Crystal record: AlGa2NO7 (Cm)

This crystal was derived from Al3PO7 (R3m; itself a constructed crystal) by replacing 66.7% of the Al by Ga in an ordered pattern, then replacing P by N.

The geometry is from r2SCAN (our DFT code, 500 eV cutoff) under symmetry constraints. Single-point runs followed with the hybrid HSE06 (VASP). Values from PBEsol (our DFT code) follow a separate relaxation.

Computing times, on virtual CPUs of a shared AMD EPYC server
Method | k-points | One run
r2SCAN (our DFT code) | 6×6×6 | 87 s on 1 CPU
PBEsol (our DFT code) | 6×6×6 | 50 s on 1 CPU
r2SCAN+D3(BJ) (our DFT code) | 6×6×6 | 43 s on 1 CPU
TASK (VASP) | 6×6×6 | not given
M06-SX (VASP) | 3×3×3 | not given
HSE06 (VASP) | 3×3×3 | not given
HSE06+BSE (VASP) | 6×6×6 | not given
One run is the wall time to compute the 11-atom cell from scratch, at fixed geometry with those k-points, plus any analysis of its bands, orbitals and charges, which differs between methods. The time of a method with +BSE in its name includes its semilocal bands and screening, but not the run whose gap it borrows.

A machine-learned potential finds that this structure, once disturbed, distorts and gains at least 16 meV per atom.

Band gap (eV): r2SCAN gives 3.03, HSE06 gives 4.29, PBEsol gives 2.65
Formation energy (eV/atom): r2SCAN gives −1.622, PBEsol gives −1.556
Volume per atom (Å³): r2SCAN gives 11.01, PBEsol gives 11.09
Harmonic-mean hole mass (m_e): r2SCAN gives 2.69, PBEsol gives 2.62
Long-wavelength refractive index: r2SCAN gives 1.78, PBEsol gives 1.85
Highest TO phonon at Γ (cm⁻¹): r2SCAN gives 1396, PBEsol gives 1372

In r2SCAN the gap is indirect; the valence edge is mainly O p; the conduction edge is mainly O p and N p. Excitons were added by the Bethe-Salpeter equation (HSE06+BSE, in VASP), on r2SCAN bands moved rigidly to the gap of HSE06. In tests, such excitons' binding energies lay 10 to 90% above those of published calculations. The ions are held still. In a polar crystal their screening weakens the real binding, at times severalfold if it is well under 1 eV. HSE06's gap is often 1 to 3 eV too narrow in a wide-gap crystal, and about 1 eV in a thin film, which puts the excitons too low by as much, and an index up to 15% too high. In HSE06+BSE, the lowest direct exciton's binding energy is 3.00 eV and the lowest bright exciton's energy is 3.29 eV. The binding energy counts from the smallest direct gap, and that exciton is dark or weak.

At 0 K, r2SCAN finds it unstable, with imaginary vibration at the zone centre (down to 119i cm⁻¹).

The crystal is monoclinic (Cm). Its primitive cell in POSCAR format:
AlGa2NO7
1.0
3.8198 2.2054 2.3279
-3.8732 2.2835 2.3405
0.041 -4.4961 2.3405
O Ga Al N
7 2 1 1
Direct
0.8545 0.867 0.867
0.994 0.3808 0.0067
0.994 0.0067 0.3808
0.3909 0.0046 0.0046
0.4253 0.6974 0.4223
0.4253 0.4223 0.6974
0.7023 0.4136 0.4136
0.1151 0.7568 0.1125
0.1151 0.1125 0.7568
0.7612 0.1208 0.1208
0.5112 0.5064 0.5064